Relaxed structures from a DFT study of the reaction MoO2Cl2 → MoO2Cl* + Cl* (dissociative adsorption) on bare GaAs(110)

They can include metastable forms and reference structures, such as a clean host or a free molecule. Learned potentials proposed many of the starting structures, and made any amorphous part.

A slab (As30Cl2Ga30MoO2), relaxed in r2SCAN+rVV10 with the first 24 atoms held:
65
Lattice="11.9803 0 0 0 11.2952 0 0 0 25" pbc="T T F"
As 1.997 1.584 6
As 5.99 1.583 6.001
As 9.984 1.584 6
As 1.997 7.231 6
As 5.99 7.231 6
As 9.984 7.231 6
Ga 0 0.397 6.671
Ga 3.993 0.396 6.671
Ga 7.987 0.396 6.671
Ga 0 6.044 6.671
Ga 3.993 6.044 6.671
Ga 7.987 6.044 6.671
Ga 1.996 2.787 8.159
Ga 5.99 2.787 8.159
Ga 9.984 2.787 8.159
As 0 4.211 8.239
As 3.993 4.21 8.239
As 7.987 4.21 8.239
Ga 1.997 8.434 8.158
Ga 5.99 8.434 8.159
Ga 9.984 8.434 8.158
As 0 9.858 8.238
As 3.993 9.858 8.238
As 7.987 9.858 8.238
Ga 4.004 0.03 10.213
Ga 7.987 0.001 10.242
Ga 11.97 0.031 10.212
As 1.997 1.452 10.233
As 5.998 1.453 10.246
As 9.976 1.453 10.246
Ga 4.018 5.629 10.24
Ga 11.956 5.629 10.24
As 1.997 7.028 10.185
As 6.004 7.065 10.233
As 9.969 7.065 10.233
Ga 7.987 5.604 10.262
Ga 1.996 8.516 12.113
As 0.001 4.206 12.25
As 4.003 9.887 12.165
As 7.986 9.86 12.238
As 11.97 9.887 12.164
Ga 1.997 2.76 12.344
As 3.993 4.207 12.25
As 7.988 4.167 12.277
Ga 5.98 8.449 12.278
Ga 9.993 8.45 12.278
Ga 5.977 2.729 12.387
Ga 9.998 2.727 12.388
Ga 4.117 6.037 13.811
Ga 7.986 6.038 13.799
Ga 11.855 6.038 13.809
Ga 7.988 0.37 13.86
Ga 0.073 0.193 13.997
Ga 3.925 0.198 13.995
As 1.995 7.205 14.208
As 5.953 1.488 14.52
As 10.024 1.485 14.52
As 1.997 1.599 14.463
As 6.027 7.293 14.488
As 9.945 7.293 14.488
O 0.587 9.909 15.344
O 3.416 9.92 15.351
Mo 2.003 9.221 16.064
Cl 2.05 7.282 17.383
Cl 1.977 10.343 18.055

A slab (As30Cl2Ga30MoO2), relaxed in r2SCAN+rVV10 with the first 24 atoms held:
65
Lattice="11.9803 0 0 0 11.2952 0 0 0 25" pbc="T T F"
As 1.997 1.584 6
As 5.99 1.583 6.001
As 9.984 1.584 6
As 1.997 7.231 6
As 5.99 7.231 6
As 9.984 7.231 6
Ga 0 0.397 6.671
Ga 3.993 0.396 6.671
Ga 7.987 0.396 6.671
Ga 0 6.044 6.671
Ga 3.993 6.044 6.671
Ga 7.987 6.044 6.671
Ga 1.996 2.787 8.159
Ga 5.99 2.787 8.159
Ga 9.984 2.787 8.159
As 0 4.211 8.239
As 3.993 4.21 8.239
As 7.987 4.21 8.239
Ga 1.997 8.434 8.158
Ga 5.99 8.434 8.159
Ga 9.984 8.434 8.158
As 0 9.858 8.238
As 3.993 9.858 8.238
As 7.987 9.858 8.238
As 1.993 1.397 10.211
As 5.999 1.423 10.235
As 9.972 1.42 10.231
Ga 7.986 5.645 10.242
Ga 0.001 5.673 10.213
Ga 4.003 5.671 10.211
As 2.003 7.099 10.237
As 5.994 7.097 10.242
As 9.98 7.086 10.235
Ga 4.009 11.283 10.239
Ga 7.985 11.264 10.25
Ga 11.959 11.278 10.238
Ga 2.005 2.889 12.154
As 7.993 4.216 12.243
As 11.969 4.246 12.178
As 4.011 4.255 12.178
As 7.988 9.806 12.24
As 11.975 9.83 12.229
Ga 5.986 2.808 12.283
Ga 9.997 2.796 12.282
As 3.981 9.862 12.252
Ga 1.993 8.394 12.359
Ga 5.972 8.39 12.37
Ga 9.988 8.369 12.359
Ga 11.856 0.349 13.797
Ga 4.155 0.395 13.814
Ga 8.007 0.363 13.766
Ga 7.982 6.034 13.853
Ga 0.034 5.859 14.007
Ga 3.94 5.873 13.996
As 1.992 1.514 14.242
As 6.075 1.629 14.485
As 9.951 1.615 14.474
As 1.991 7.228 14.482
As 5.957 7.172 14.508
As 10.004 7.17 14.504
O 0.326 4.315 15.341
Cl 3.738 3.986 15.692
Mo 1.398 3.275 16.224
O 0.513 1.98 16.82
Cl 1.865 4.319 18.196

A slab (As30Cl2Ga30MoO2), relaxed in r2SCAN+rVV10 with the first 24 atoms held:
65
Lattice="11.9803 0 0 0 11.2952 0 0 0 25" pbc="T T F"
As 1.997 1.584 6
As 5.99 1.583 6.001
As 9.984 1.584 6
As 1.997 7.231 6
As 5.99 7.231 6
As 9.984 7.231 6
Ga 0 0.397 6.671
Ga 3.993 0.396 6.671
Ga 7.987 0.396 6.671
Ga 0 6.044 6.671
Ga 3.993 6.044 6.671
Ga 7.987 6.044 6.671
Ga 1.996 2.787 8.159
Ga 5.99 2.787 8.159
Ga 9.984 2.787 8.159
As 0 4.211 8.239
As 3.993 4.21 8.239
As 7.987 4.21 8.239
Ga 1.997 8.434 8.158
Ga 5.99 8.434 8.159
Ga 9.984 8.434 8.158
As 0 9.858 8.238
As 3.993 9.858 8.238
As 7.987 9.858 8.238
Ga 4.011 0.047 10.197
Ga 7.998 -0.001 10.232
Ga 11.965 0.036 10.213
As 6.015 1.445 10.236
As 1.995 1.451 10.24
As 9.975 1.459 10.233
Ga 11.963 5.631 10.241
As 1.996 7.035 10.191
As 5.988 7.052 10.218
As 9.969 7.06 10.236
Ga 4.009 5.598 10.281
Ga 7.972 5.609 10.257
Ga 2.004 8.604 12.061
As 4.03 9.899 12.133
As 0.019 4.194 12.246
As 7.985 9.858 12.218
As 11.947 9.912 12.202
Ga 9.971 2.786 12.333
As 4.018 4.142 12.287
As 7.954 4.18 12.274
Ga 5.99 8.428 12.251
Ga 9.985 8.445 12.277
Ga 2.016 2.725 12.377
Ga 5.973 2.67 12.396
Ga 7.947 0.361 13.838
Ga 11.955 0.409 13.835
Ga 8.014 6.047 13.806
Ga 11.873 6.016 13.813
Ga 4.142 5.864 13.986
As 2.071 7.145 13.994
Ga 3.897 0.073 14.061
As 6.043 7.291 14.42
As 5.914 1.437 14.54
As 1.982 1.531 14.516
As 9.942 1.574 14.481
As 9.98 7.295 14.494
O 3.563 9.772 15.285
Mo 2.986 8.36 16.151
Cl 3.487 5.787 16.368
O 1.486 8.731 16.778
Cl 4.387 8.343 17.95

A slab (As30Cl2Ga30MoO2), relaxed in r2SCAN+rVV10 with the first 24 atoms held:
65
Lattice="11.9803 0 0 0 11.2952 0 0 0 25" pbc="T T F"
As 1.997 1.584 6
As 5.99 1.583 6.001
As 9.984 1.584 6
As 1.997 7.231 6
As 5.99 7.231 6
As 9.984 7.231 6
Ga 0 0.397 6.671
Ga 3.993 0.396 6.671
Ga 7.987 0.396 6.671
Ga 0 6.044 6.671
Ga 3.993 6.044 6.671
Ga 7.987 6.044 6.671
Ga 1.996 2.787 8.159
Ga 5.99 2.787 8.159
Ga 9.984 2.787 8.159
As 0 4.211 8.239
As 3.993 4.21 8.238
As 7.987 4.21 8.238
Ga 1.997 8.434 8.158
Ga 5.99 8.434 8.159
Ga 9.984 8.434 8.158
As 0 9.858 8.238
As 3.994 9.858 8.238
As 7.987 9.858 8.238
As 1.995 1.395 10.21
As 5.999 1.421 10.235
As 9.972 1.418 10.231
Ga 7.985 5.647 10.241
Ga 0 5.677 10.207
Ga 4.003 5.671 10.212
As 2.003 7.101 10.239
As 5.993 7.098 10.243
As 9.98 7.088 10.235
Ga 4.009 11.28 10.241
Ga 7.985 11.263 10.249
Ga 11.961 11.277 10.24
Ga 2.002 2.886 12.152
As 7.991 4.215 12.241
As 11.967 4.242 12.161
As 4.011 4.25 12.178
As -0.001 9.833 12.236
As 7.991 9.806 12.24
Ga 5.987 2.804 12.283
Ga 9.995 2.795 12.28
As 3.979 9.865 12.259
Ga 1.995 8.39 12.368
Ga 5.972 8.394 12.37
Ga 9.991 8.37 12.361
Ga 4.143 0.405 13.82
Ga 8.009 0.361 13.766
Ga 11.856 0.36 13.798
Ga 7.981 6.032 13.849
Ga 0.027 5.843 13.996
Ga 3.947 5.878 13.986
As 1.987 1.534 14.249
As 6.077 1.625 14.482
As 9.95 1.619 14.478
As 1.985 7.21 14.487
As 5.96 7.173 14.508
As 10.005 7.165 14.503
O 0.265 4.271 15.301
Cl 3.774 3.947 15.698
Mo 1.423 3.353 16.215
O 0.652 2.057 16.945
Cl 1.833 4.652 18.046

A slab (As30Cl2Ga30MoO2), relaxed in r2SCAN+rVV10 with the first 24 atoms held:
65
Lattice="11.9803 0 0 0 11.2952 0 0 0 25" pbc="T T F"
As 1.997 1.584 6
As 5.99 1.583 6.001
As 9.984 1.584 6
As 1.997 7.231 6
As 5.99 7.231 6
As 9.984 7.231 6
Ga 0 0.397 6.671
Ga 3.993 0.396 6.671
Ga 7.987 0.396 6.671
Ga 0 6.044 6.671
Ga 3.993 6.044 6.671
Ga 7.987 6.044 6.671
Ga 1.996 2.787 8.159
Ga 5.99 2.787 8.159
Ga 9.984 2.787 8.159
As 0 4.211 8.239
As 3.993 4.21 8.239
As 7.987 4.21 8.239
Ga 1.997 8.434 8.158
Ga 5.99 8.434 8.159
Ga 9.984 8.434 8.158
As 0 9.858 8.238
As 3.993 9.858 8.238
As 7.987 9.858 8.238
Ga 4.006 0.036 10.208
Ga 7.987 0.001 10.239
Ga 11.97 0.044 10.201
As 1.998 1.456 10.239
As 6.002 1.454 10.245
As 9.972 1.458 10.245
Ga 11.952 5.626 10.242
As 2.003 7.015 10.187
As 6.002 7.061 10.226
As 9.965 7.057 10.229
Ga 4.031 5.611 10.259
Ga 7.979 5.6 10.265
Ga 2.005 8.58 12.044
As 0.009 4.183 12.243
As 4.031 9.895 12.169
As 7.97 9.853 12.221
As 11.953 9.895 12.151
As 4.003 4.228 12.264
As 7.976 4.176 12.288
Ga 5.982 8.406 12.288
Ga 9.978 8.455 12.259
Ga 5.96 2.73 12.387
Ga 9.981 2.733 12.386
Ga 2.041 2.758 12.359
Ga 7.973 0.358 13.842
Ga 11.767 6.022 13.767
Ga 7.957 6.053 13.814
Ga 0.048 0.215 13.974
Ga 3.929 0.221 13.995
As 2.018 7.095 14.11
Ga 4.245 5.701 14.197
As 5.959 1.493 14.527
As 10.002 1.487 14.511
As 1.982 1.588 14.479
As 6.021 7.31 14.483
As 9.923 7.314 14.484
O 0.552 9.909 15.317
O 3.353 9.904 15.314
Mo 1.953 8.967 15.697
Cl 3.827 4.59 16.029
Cl 1.955 8.167 17.783

A slab (As30Cl2Ga30MoO2), relaxed in r2SCAN+rVV10 with the first 24 atoms held:
65
Lattice="11.9803 0 0 0 11.2952 0 0 0 25" pbc="T T F"
As 1.997 1.584 6
As 5.99 1.583 6.001
As 9.984 1.584 6
As 1.997 7.231 6
As 5.99 7.231 6
As 9.984 7.231 6
Ga 0 0.397 6.671
Ga 3.993 0.396 6.671
Ga 7.987 0.396 6.671
Ga 0 6.044 6.671
Ga 3.993 6.044 6.671
Ga 7.987 6.044 6.671
Ga 1.996 2.787 8.159
Ga 5.99 2.787 8.159
Ga 9.984 2.787 8.159
As 0 4.211 8.239
As 3.993 4.21 8.239
As 7.987 4.21 8.239
Ga 1.997 8.434 8.158
Ga 5.99 8.434 8.159
Ga 9.984 8.434 8.158
As 0 9.858 8.238
As 3.993 9.858 8.238
As 7.987 9.858 8.238
Ga 3.999 0.008 10.234
Ga 11.975 0.038 10.201
As 2.004 1.45 10.238
As 5.992 1.443 10.241
As 9.969 1.443 10.234
Ga 4.022 5.63 10.25
Ga 11.964 5.635 10.233
As 2.005 7.038 10.197
As 6.001 7.071 10.23
As 9.973 7.062 10.228
Ga 7.984 11.289 10.24
Ga 7.985 5.615 10.254
Ga 1.979 8.538 12.122
As 11.955 9.894 12.149
As 11.979 4.152 12.206
As 7.976 9.847 12.227
As 4.013 9.879 12.23
Ga 5.976 2.773 12.343
As 3.995 4.248 12.255
As 7.995 4.188 12.266
Ga 5.984 8.407 12.303
Ga 9.986 8.447 12.267
Ga 9.98 2.709 12.369
Ga 2.043 2.761 12.351
Ga 8.01 0.37 13.823
Ga 11.756 5.942 13.763
Ga 7.957 6.045 13.812
Ga 3.996 0.385 13.871
Ga 0.072 0.183 13.987
As 1.962 7.046 14.125
Ga 4.253 5.676 14.223
As 10.032 1.492 14.506
As 2 1.588 14.481
As 6.018 1.562 14.494
As 6.021 7.299 14.49
As 9.937 7.281 14.48
O 0.497 9.958 15.31
Mo 1.628 8.758 15.885
Cl 3.923 4.529 16.042
Cl 3.664 9.682 16.241
O 1.01 7.968 17.221

A slab (As30Cl2Ga30MoO2), relaxed in r2SCAN+rVV10 with the first 24 atoms held:
65
Lattice="11.9803 0 0 0 11.2952 0 0 0 25" pbc="T T F"
As 1.997 1.584 6
As 5.99 1.583 6.001
As 9.984 1.584 6
As 1.997 7.231 6
As 5.99 7.231 6
As 9.984 7.231 6
Ga 0 0.397 6.671
Ga 3.993 0.396 6.671
Ga 7.987 0.396 6.671
Ga 0 6.044 6.671
Ga 3.993 6.044 6.671
Ga 7.987 6.044 6.671
Ga 1.996 2.787 8.159
Ga 5.99 2.787 8.159
Ga 9.984 2.787 8.159
As 0 4.211 8.239
As 3.993 4.21 8.239
As 7.987 4.21 8.239
Ga 1.997 8.434 8.158
Ga 5.99 8.434 8.159
Ga 9.984 8.434 8.158
As 0 9.858 8.238
As 3.993 9.858 8.238
As 7.987 9.858 8.238
Ga 4.001 0.029 10.209
Ga 11.976 0.016 10.225
As 1.994 1.45 10.238
As 6.003 1.441 10.238
As 9.981 1.447 10.239
Ga 11.96 5.644 10.23
As 2.002 7.035 10.195
As 5.994 7.067 10.224
As 9.966 7.066 10.233
Ga 7.988 11.29 10.24
Ga 4.021 5.618 10.254
Ga 7.972 5.615 10.254
Ga 2.025 8.534 12.118
As 0.017 4.196 12.224
As 4.013 4.212 12.244
As 7.969 9.845 12.225
As 4.025 9.894 12.167
As 11.969 9.878 12.209
Ga 2.044 2.76 12.35
Ga 9.964 2.772 12.343
As 7.956 4.184 12.265
Ga 5.973 8.403 12.294
Ga 9.979 8.451 12.274
Ga 5.954 2.708 12.376
Ga 7.942 0.367 13.822
Ga 7.949 6.04 13.808
Ga 11.769 5.989 13.797
Ga 11.977 0.375 13.853
Ga 3.911 0.182 14.018
As 2.06 7.044 14.122
Ga 4.243 5.643 14.2
As 5.936 1.491 14.524
As 1.973 1.595 14.48
As 9.953 1.552 14.478
As 6.007 7.285 14.477
As 9.922 7.294 14.492
O 3.433 9.951 15.322
Mo 2.251 8.786 15.871
Cl 3.934 4.493 16.022
Cl 0.217 9.756 16.146
O 2.779 8.001 17.248

A slab (As30Cl2Ga30MoO2), relaxed in r2SCAN+rVV10 with the first 24 atoms held:
65
Lattice="11.9803 0 0 0 11.2952 0 0 0 25" pbc="T T F"
As 1.997 1.584 6
As 5.99 1.583 6.001
As 9.984 1.584 6
As 1.997 7.231 6
As 5.99 7.231 6
As 9.984 7.231 6
Ga 0 0.397 6.671
Ga 3.993 0.396 6.671
Ga 7.987 0.396 6.671
Ga 0 6.044 6.671
Ga 3.993 6.044 6.671
Ga 7.987 6.044 6.671
Ga 1.996 2.787 8.159
Ga 5.99 2.787 8.159
Ga 9.984 2.787 8.159
As 0 4.211 8.239
As 3.993 4.21 8.238
As 7.987 4.21 8.238
Ga 1.997 8.434 8.158
Ga 5.99 8.434 8.159
Ga 9.984 8.434 8.158
As 0 9.858 8.238
As 3.994 9.858 8.238
As 7.987 9.858 8.238
Ga 4.006 0.036 10.208
Ga 7.987 0.001 10.238
Ga 11.97 0.043 10.201
As 1.998 1.456 10.239
As 6.002 1.454 10.246
As 9.972 1.458 10.245
Ga 11.952 5.626 10.242
As 2.003 7.015 10.187
As 6.002 7.061 10.226
As 9.965 7.057 10.229
Ga 4.031 5.611 10.259
Ga 7.979 5.599 10.265
Ga 2.005 8.58 12.043
As 0.01 4.184 12.244
As 4.031 9.895 12.169
As 7.97 9.853 12.221
As 11.953 9.895 12.151
As 4.004 4.228 12.264
As 7.977 4.176 12.288
Ga 5.982 8.406 12.288
Ga 9.978 8.455 12.258
Ga 5.96 2.73 12.387
Ga 9.981 2.734 12.386
Ga 2.041 2.758 12.358
Ga 7.973 0.358 13.842
Ga 11.769 6.023 13.767
Ga 7.957 6.052 13.814
Ga 0.049 0.214 13.974
Ga 3.928 0.219 13.996
As 2.02 7.098 14.112
Ga 4.244 5.701 14.197
As 5.959 1.493 14.527
As 10.002 1.487 14.511
As 1.982 1.588 14.478
As 6.021 7.309 14.482
As 9.924 7.314 14.483
O 0.553 9.911 15.319
O 3.355 9.908 15.315
Mo 1.954 8.971 15.699
Cl 3.83 4.587 16.029
Cl 1.957 8.16 17.78
